Relaxed structures: BeHg4Se5

Biaxial strain was applied to BeHg4Se5 in the (001) plane. Positive strain is tensile. Indices refer to the conventional cell of the ordered crystal (I-4). The atoms and the rest of the lattice relaxed, so that the only stress is the imposed one.

BeHg4Se5 (I-4), relaxed in vdW-DF2 (VASP):
{"group": "I-4", "cell": {"a": 9.812, "c": 6.248}, "sites": [["Be", "2a", 0, 0, 0], ["Hg", "8g", 0.0983, 0.2848, 0.5025], ["Se", "2d", 0, 0.5, 0.75], ["Se", "8g", 0.0828, 0.8231, 0.2041]]}

BeHg4Se5 (I-4), -2% biaxial strain in the (001) plane, relaxed in r2SCAN (our DFT code):
{"group": "I-4", "cell": {"a": 9.207, "c": 6.145}, "sites": [["Be", "2a", 0, 0, 0], ["Hg", "8g", 0.1003, 0.2869, 0.5008], ["Se", "2d", 0, 0.5, 0.75], ["Se", "8g", 0.0845, 0.8204, 0.2114]]}

BeHg4Se5 (I-4), -2% biaxial strain in the (001) plane, relaxed in PBEsol (our DFT code):
{"group": "I-4", "cell": {"a": 9.136, "c": 6.097}, "sites": [["Be", "2a", 0, 0, 0], ["Hg", "8g", 0.1008, 0.2872, 0.5011], ["Se", "2d", 0, 0.5, 0.75], ["Se", "8g", 0.0844, 0.8202, 0.2119]]}

BeHg4Se5 (I-4), -2% biaxial strain in the (001) plane, relaxed in vdW-DF2 (VASP):
{"group": "I-4", "cell": {"a": 9.616, "c": 6.411}, "sites": [["Be", "2a", 0, 0, 0], ["Hg", "8g", 0.0986, 0.2855, 0.5001], ["Se", "2d", 0, 0.5, 0.75], ["Se", "8g", 0.0831, 0.8237, 0.2056]]}

BeHg4Se5 (I-4), -2% biaxial strain in the (001) plane, relaxed in HSE06 (our DFT code):
{"group": "I-4", "cell": {"a": 9.204, "c": 6.124}, "sites": [["Be", "2a", 0, 0, 0], ["Hg", "8g", 0.1019, 0.2885, 0.5002], ["Se", "2d", 0, 0.5, 0.75], ["Se", "8g", 0.0845, 0.8208, 0.2135]]}

BeHg4Se5 (I-4), -1% biaxial strain in the (001) plane, relaxed in r2SCAN (our DFT code):
{"group": "I-4", "cell": {"a": 9.301, "c": 6.066}, "sites": [["Be", "2a", 0, 0, 0], ["Hg", "8g", 0.1009, 0.2874, 0.5011], ["Se", "2d", 0, 0.5, 0.75], ["Se", "8g", 0.0843, 0.8204, 0.2116]]}

BeHg4Se5 (I-4), -1% biaxial strain in the (001) plane, relaxed in PBEsol (our DFT code):
{"group": "I-4", "cell": {"a": 9.229, "c": 6.018}, "sites": [["Be", "2a", 0, 0, 0], ["Hg", "8g", 0.1016, 0.2879, 0.5013], ["Se", "2d", 0, 0.5, 0.75], ["Se", "8g", 0.0843, 0.8202, 0.2123]]}

BeHg4Se5 (I-4), -1% biaxial strain in the (001) plane, relaxed in vdW-DF2 (VASP):
{"group": "I-4", "cell": {"a": 9.714, "c": 6.33}, "sites": [["Be", "2a", 0, 0, 0], ["Hg", "8g", 0.0987, 0.2853, 0.5011], ["Se", "2d", 0, 0.5, 0.75], ["Se", "8g", 0.0829, 0.8234, 0.2051]]}

BeHg4Se5 (I-4), -1% biaxial strain in the (001) plane, relaxed in HSE06 (our DFT code):
{"group": "I-4", "cell": {"a": 9.298, "c": 6.048}, "sites": [["Be", "2a", 0, 0, 0], ["Hg", "8g", 0.1021, 0.2888, 0.5005], ["Se", "2d", 0, 0.5, 0.75], ["Se", "8g", 0.0845, 0.8207, 0.2135]]}

BeHg4Se5 (I-4), +1% biaxial strain in the (001) plane, relaxed in r2SCAN (our DFT code):
{"group": "I-4", "cell": {"a": 9.489, "c": 5.906}, "sites": [["Be", "2a", 0, 0, 0], ["Hg", "8g", 0.1013, 0.2878, 0.5025], ["Se", "2d", 0, 0.5, 0.75], ["Se", "8g", 0.0842, 0.8201, 0.2112]]}

BeHg4Se5 (I-4), +1% biaxial strain in the (001) plane, relaxed in PBEsol (our DFT code):
{"group": "I-4", "cell": {"a": 9.416, "c": 5.856}, "sites": [["Be", "2a", 0, 0, 0], ["Hg", "8g", 0.1025, 0.2885, 0.5027], ["Se", "2d", 0, 0.5, 0.75], ["Se", "8g", 0.0839, 0.8198, 0.212]]}

BeHg4Se5 (I-4), +1% biaxial strain in the (001) plane, relaxed in vdW-DF2 (VASP):
{"group": "I-4", "cell": {"a": 9.91, "c": 6.165}, "sites": [["Be", "2a", 0, 0, 0], ["Hg", "8g", 0.0979, 0.2843, 0.5042], ["Se", "2d", 0, 0.5, 0.75], ["Se", "8g", 0.0826, 0.8227, 0.2029]]}

BeHg4Se5 (I-4), +1% biaxial strain in the (001) plane, relaxed in HSE06 (our DFT code):
{"group": "I-4", "cell": {"a": 9.485, "c": 5.897}, "sites": [["Be", "2a", 0, 0, 0], ["Hg", "8g", 0.102, 0.289, 0.5017], ["Se", "2d", 0, 0.5, 0.75], ["Se", "8g", 0.0845, 0.8203, 0.2129]]}

BeHg4Se5 (I-4), +2% biaxial strain in the (001) plane, relaxed in r2SCAN (our DFT code):
{"group": "I-4", "cell": {"a": 9.583, "c": 5.824}, "sites": [["Be", "2a", 0, 0, 0], ["Hg", "8g", 0.1012, 0.2877, 0.5035], ["Se", "2d", 0, 0.5, 0.75], ["Se", "8g", 0.0842, 0.8198, 0.2106]]}

BeHg4Se5 (I-4), +2% biaxial strain in the (001) plane, relaxed in PBEsol (our DFT code):
{"group": "I-4", "cell": {"a": 9.509, "c": 5.774}, "sites": [["Be", "2a", 0, 0, 0], ["Hg", "8g", 0.1026, 0.2885, 0.5036], ["Se", "2d", 0, 0.5, 0.75], ["Se", "8g", 0.0838, 0.8196, 0.2116]]}

BeHg4Se5 (I-4), +2% biaxial strain in the (001) plane, relaxed in vdW-DF2 (VASP):
{"group": "I-4", "cell": {"a": 10.009, "c": 6.082}, "sites": [["Be", "2a", 0, 0, 0], ["Hg", "8g", 0.097, 0.2836, 0.5061], ["Se", "2d", 0, 0.5, 0.75], ["Se", "8g", 0.0826, 0.8223, 0.2014]]}

BeHg4Se5 (I-4), +2% biaxial strain in the (001) plane, relaxed in HSE06 (our DFT code):
{"group": "I-4", "cell": {"a": 9.579, "c": 5.82}, "sites": [["Be", "2a", 0, 0, 0], ["Hg", "8g", 0.1016, 0.2887, 0.5027], ["Se", "2d", 0, 0.5, 0.75], ["Se", "8g", 0.0846, 0.82, 0.2122]]}

BeHg4Se5 (I-4), +2% biaxial strain in the (001) plane, other dimensions held, relaxed in r2SCAN (our DFT code):
{"group": "I-4", "cell": {"a": 9.583, "c": 5.987}, "sites": [["Be", "2a", 0, 0, 0], ["Hg", "8g", 0.1012, 0.2881, 0.503], ["Se", "2d", 0, 0.5, 0.75], ["Se", "8g", 0.0843, 0.8201, 0.2122]]}

BeHg4Se5 (I-4), +2% biaxial strain in the (001) plane, other dimensions held, relaxed in PBEsol (our DFT code):
{"group": "I-4", "cell": {"a": 9.509, "c": 5.939}, "sites": [["Be", "2a", 0, 0, 0], ["Hg", "8g", 0.1024, 0.289, 0.5028], ["Se", "2d", 0, 0.5, 0.75], ["Se", "8g", 0.0842, 0.8199, 0.2132]]}

BeHg4Se5 (I-4), +2% biaxial strain in the (001) plane, other dimensions held, relaxed in vdW-DF2 (VASP):
{"group": "I-4", "cell": {"a": 10.009, "c": 6.25}, "sites": [["Be", "2a", 0, 0, 0], ["Hg", "8g", 0.097, 0.284, 0.5051], ["Se", "2d", 0, 0.5, 0.75], ["Se", "8g", 0.0826, 0.823, 0.203]]}

BeHg4Se5 (I-4), +2% biaxial strain in the (001) plane, other dimensions held, relaxed in HSE06 (our DFT code):
{"group": "I-4", "cell": {"a": 9.579, "c": 5.973}, "sites": [["Be", "2a", 0, 0, 0], ["Hg", "8g", 0.1016, 0.289, 0.5024], ["Se", "2d", 0, 0.5, 0.75], ["Se", "8g", 0.0848, 0.8202, 0.2136]]}
